Relaxed structures: I4/mmm SnF4(001) on Fm-3m BaSe(100)

5 cells of SnF4(001) on 4 of BaSe(100), with [2-10] along [011]; the film is strained by +2.8% and +2.8% in the plane and −0.4% along its normal. The learned potential PET-MAD placed the film on the substrate, for up to three pairs of terminations. DFT then relaxed up to 6 Å on each side of the interface, with the rest of the substrate held and the rest of the film rigid, and the same atoms of each slab alone.

The interface (24 Ba, 100 F, 24 Se and 25 Sn atoms), relaxed in r2SCAN+rVV10:
173
Lattice="9.3468 0 0 0 9.3468 0 0 0 51.84" pbc="T T F"
Se 0.002 0.005 6.819
Se 4.675 0.005 6.819
Ba 2.339 2.341 6.841
Ba 7.012 2.341 6.841
Se 0.002 4.679 6.819
Se 4.675 4.679 6.819
Ba 2.339 7.014 6.841
Ba 7.012 7.014 6.841
Ba 0.003 0.005 10.071
Ba 4.677 0.005 10.071
Se 2.338 2.343 10.077
Se 7.012 2.343 10.077
Ba 0.003 4.679 10.071
Ba 4.677 4.679 10.071
Se 2.338 7.017 10.077
Se 7.012 7.017 10.077
Se 0 0 13.392
Se 4.673 0 13.392
Ba 2.337 2.337 13.392
Ba 7.01 2.337 13.392
Se 0 4.673 13.392
Se 4.673 4.673 13.392
Ba 2.337 7.01 13.392
Ba 7.01 7.01 13.392
Ba 0 0 16.696
Ba 4.673 0 16.696
Se 2.337 2.337 16.696
Se 7.01 2.337 16.696
Ba 0 4.673 16.696
Ba 4.673 4.673 16.696
Se 2.337 7.01 16.696
Se 7.01 7.01 16.696
Se 0.003 -0.001 19.971
Ba 2.342 2.34 20.02
Ba 7.009 2.338 20.019
Se 4.676 4.673 20.033
Ba 2.343 7.007 20.018
Ba 7.011 7.005 20.018
Se 0.003 4.672 20.063
Se 4.676 9.346 20.063
Se 6.983 2.301 23.216
Se 2.309 2.367 23.217
Se 2.377 7.046 23.215
Se 7.054 6.974 23.214
Ba 0.006 0 23.268
Ba 4.678 4.672 23.354
Ba 0.01 4.672 23.582
Ba 4.682 9.346 23.581
F 3.944 1.672 25.892
F 7.708 3.906 25.894
F 1.716 5.427 25.893
F 5.466 7.661 25.894
F 0.036 9.34 25.906
F 5.663 2.832 27.647
F 2.877 3.713 27.648
F 6.544 5.62 27.649
F 3.756 6.5 27.649
F 1.905 0.933 27.7
F 8.444 1.862 27.7
F 0.976 7.471 27.7
F 7.514 8.399 27.699
Sn 3.79 1.855 27.802
Sn 7.521 3.747 27.803
F 0.036 4.667 27.845
Sn 1.898 5.586 27.802
Sn 5.629 7.478 27.803
Sn 0.036 9.34 27.831
F 4.71 9.341 27.843
F 6.589 0.929 29.69
F 3.78 1.906 29.694
F 0.973 2.789 29.69
F 7.471 3.735 29.695
F 4.711 4.668 29.69
F 1.949 5.599 29.694
F 8.449 6.546 29.691
F 5.642 7.428 29.695
F 2.833 8.406 29.69
F 0.037 9.341 29.721
F 1.907 0.929 31.585
Sn 6.581 0.929 31.585
F 8.45 1.863 31.585
Sn 0.973 2.798 31.585
F 5.646 2.798 31.585
F 2.842 3.733 31.585
F 0.038 4.667 31.585
Sn 4.711 4.667 31.585
F 6.581 5.602 31.585
F 3.777 6.537 31.585
Sn 8.45 6.537 31.585
F 0.973 7.471 31.585
Sn 2.842 8.406 31.585
F 7.515 8.406 31.585
F 4.711 9.341 31.585
F 6.581 0.929 33.477
F 3.777 1.863 33.48
F 0.973 2.798 33.477
F 7.515 3.733 33.48
F 4.711 4.667 33.477
F 1.907 5.602 33.48
F 8.45 6.537 33.477
F 5.646 7.471 33.48
F 2.842 8.406 33.477
F 0.038 9.341 33.48
F 1.907 0.929 35.373
Sn 3.777 1.863 35.373
F 8.45 1.863 35.373
F 5.646 2.798 35.373
F 2.842 3.733 35.373
Sn 7.515 3.733 35.373
F 0.038 4.667 35.373
Sn 1.907 5.602 35.373
F 6.581 5.602 35.373
F 3.777 6.537 35.373
F 0.973 7.471 35.373
Sn 5.646 7.471 35.373
F 7.515 8.406 35.373
Sn 0.038 9.341 35.373
F 4.711 9.341 35.373
F 6.581 0.929 37.269
F 3.777 1.863 37.266
F 0.973 2.798 37.269
F 7.515 3.733 37.266
F 4.711 4.667 37.269
F 1.907 5.602 37.266
F 8.45 6.537 37.269
F 5.646 7.471 37.266
F 2.842 8.406 37.269
F 0.038 9.341 37.266
F 1.907 0.929 39.161
Sn 6.581 0.929 39.161
F 8.45 1.863 39.161
Sn 0.973 2.798 39.161
F 5.646 2.798 39.161
F 2.842 3.733 39.161
F 0.038 4.667 39.161
Sn 4.711 4.667 39.161
F 6.581 5.602 39.161
F 3.777 6.537 39.161
Sn 8.45 6.537 39.161
F 0.973 7.471 39.161
Sn 2.842 8.406 39.161
F 7.515 8.406 39.161
F 4.711 9.341 39.161
F 6.576 0.93 41.045
F 0.968 2.799 41.045
F 4.707 4.669 41.045
F 8.445 6.538 41.045
F 2.837 8.407 41.045
F 3.771 1.855 41.191
F 7.51 3.724 41.191
F 1.902 5.594 41.191
F 5.64 7.463 41.191
F 0.032 9.332 41.191
F 1.905 0.922 43.086
Sn 3.776 1.851 43.075
F 8.45 1.855 43.086
F 5.644 2.791 43.086
F 2.842 3.724 43.086
Sn 7.514 3.721 43.075
F 0.036 4.66 43.086
Sn 1.906 5.59 43.075
F 6.581 5.594 43.086
F 3.774 6.53 43.086
F 0.973 7.463 43.086
Sn 5.645 7.46 43.075
F 7.513 8.399 43.086
Sn 0.037 9.329 43.075
F 4.711 9.332 43.086
F 3.769 1.853 44.948
F 7.508 3.722 44.948
F 1.9 5.592 44.948
F 5.638 7.461 44.948
F 0.03 9.33 44.948

The strained slab of I4/mmm SnF4(001) alone (100 F and 25 Sn atoms), relaxed in r2SCAN+rVV10:
125
Lattice="9.3468 0 0 0 9.3468 0 0 0 33.6" pbc="T T F"
F 3.783 1.867 7.267
F 7.522 3.737 7.267
F 1.913 5.606 7.267
F 5.652 7.475 7.267
F 0.044 9.345 7.267
F 1.913 0.932 9.117
Sn 3.783 1.867 9.136
F 8.456 1.867 9.117
F 5.652 2.802 9.117
F 2.848 3.736 9.117
Sn 7.522 3.736 9.136
F 0.044 4.671 9.117
Sn 1.913 5.606 9.136
F 6.587 5.606 9.117
F 3.783 6.541 9.117
F 0.979 7.475 9.117
Sn 5.652 7.475 9.136
F 7.522 8.41 9.117
Sn 0.044 9.345 9.136
F 4.718 9.345 9.117
F 3.783 1.867 11.016
F 7.522 3.737 11.016
F 1.913 5.606 11.016
F 5.652 7.475 11.016
F 0.044 9.345 11.016
F 6.587 0.933 11.078
F 0.979 2.802 11.078
F 4.717 4.671 11.078
F 8.456 6.541 11.078
F 2.848 8.41 11.078
F 1.913 0.932 12.959
Sn 6.587 0.932 12.959
F 8.456 1.867 12.959
Sn 0.979 2.802 12.959
F 5.652 2.802 12.959
F 2.848 3.737 12.959
F 0.044 4.671 12.959
Sn 4.717 4.671 12.959
F 6.587 5.606 12.959
F 3.783 6.541 12.959
Sn 8.456 6.541 12.959
F 0.979 7.475 12.959
Sn 2.848 8.41 12.959
F 7.521 8.41 12.959
F 4.717 9.345 12.959
F 6.587 0.932 14.852
F 3.783 1.867 14.854
F 0.979 2.802 14.852
F 7.521 3.737 14.854
F 4.717 4.671 14.852
F 1.913 5.606 14.854
F 8.456 6.541 14.852
F 5.652 7.475 14.854
F 2.848 8.41 14.852
F 0.044 9.345 14.854
F 1.913 0.932 16.747
Sn 3.783 1.867 16.747
F 8.456 1.867 16.747
F 5.652 2.802 16.747
F 2.848 3.737 16.747
Sn 7.521 3.737 16.747
F 0.044 4.671 16.747
Sn 1.913 5.606 16.747
F 6.587 5.606 16.747
F 3.783 6.541 16.747
F 0.979 7.475 16.747
Sn 5.652 7.475 16.747
F 7.521 8.41 16.747
Sn 0.044 9.345 16.747
F 4.717 9.345 16.747
F 6.587 0.933 18.643
F 3.783 1.867 18.64
F 0.979 2.802 18.643
F 7.521 3.737 18.64
F 4.717 4.671 18.643
F 1.913 5.606 18.64
F 8.456 6.541 18.643
F 5.652 7.475 18.64
F 2.848 8.41 18.643
F 0.044 9.345 18.64
F 1.913 0.932 20.535
Sn 6.587 0.932 20.535
F 8.456 1.867 20.535
Sn 0.979 2.802 20.535
F 5.652 2.802 20.535
F 2.848 3.737 20.535
F 0.044 4.671 20.535
Sn 4.717 4.671 20.535
F 6.587 5.606 20.535
F 3.783 6.541 20.535
Sn 8.456 6.541 20.535
F 0.979 7.475 20.535
Sn 2.848 8.41 20.535
F 7.521 8.41 20.535
F 4.717 9.345 20.535
F 6.582 0.934 22.42
F 0.974 2.803 22.42
F 4.713 4.673 22.42
F 8.452 6.542 22.42
F 2.844 8.411 22.42
F 3.777 1.859 22.565
F 7.516 3.728 22.565
F 1.908 5.598 22.565
F 5.646 7.467 22.565
F 0.038 9.336 22.565
Sn 3.782 1.855 24.449
Sn 7.52 3.725 24.449
Sn 1.912 5.594 24.449
Sn 5.651 7.463 24.449
Sn 0.043 9.333 24.449
F 1.911 0.926 24.46
F 8.456 1.859 24.46
F 5.65 2.795 24.46
F 2.848 3.728 24.46
F 0.042 4.664 24.46
F 6.587 5.598 24.46
F 3.78 6.534 24.46
F 0.979 7.467 24.46
F 7.519 8.403 24.46
F 4.717 9.336 24.46
F 3.775 1.857 26.322
F 7.514 3.726 26.322
F 1.906 5.595 26.322
F 5.644 7.465 26.322
F 0.036 9.334 26.322
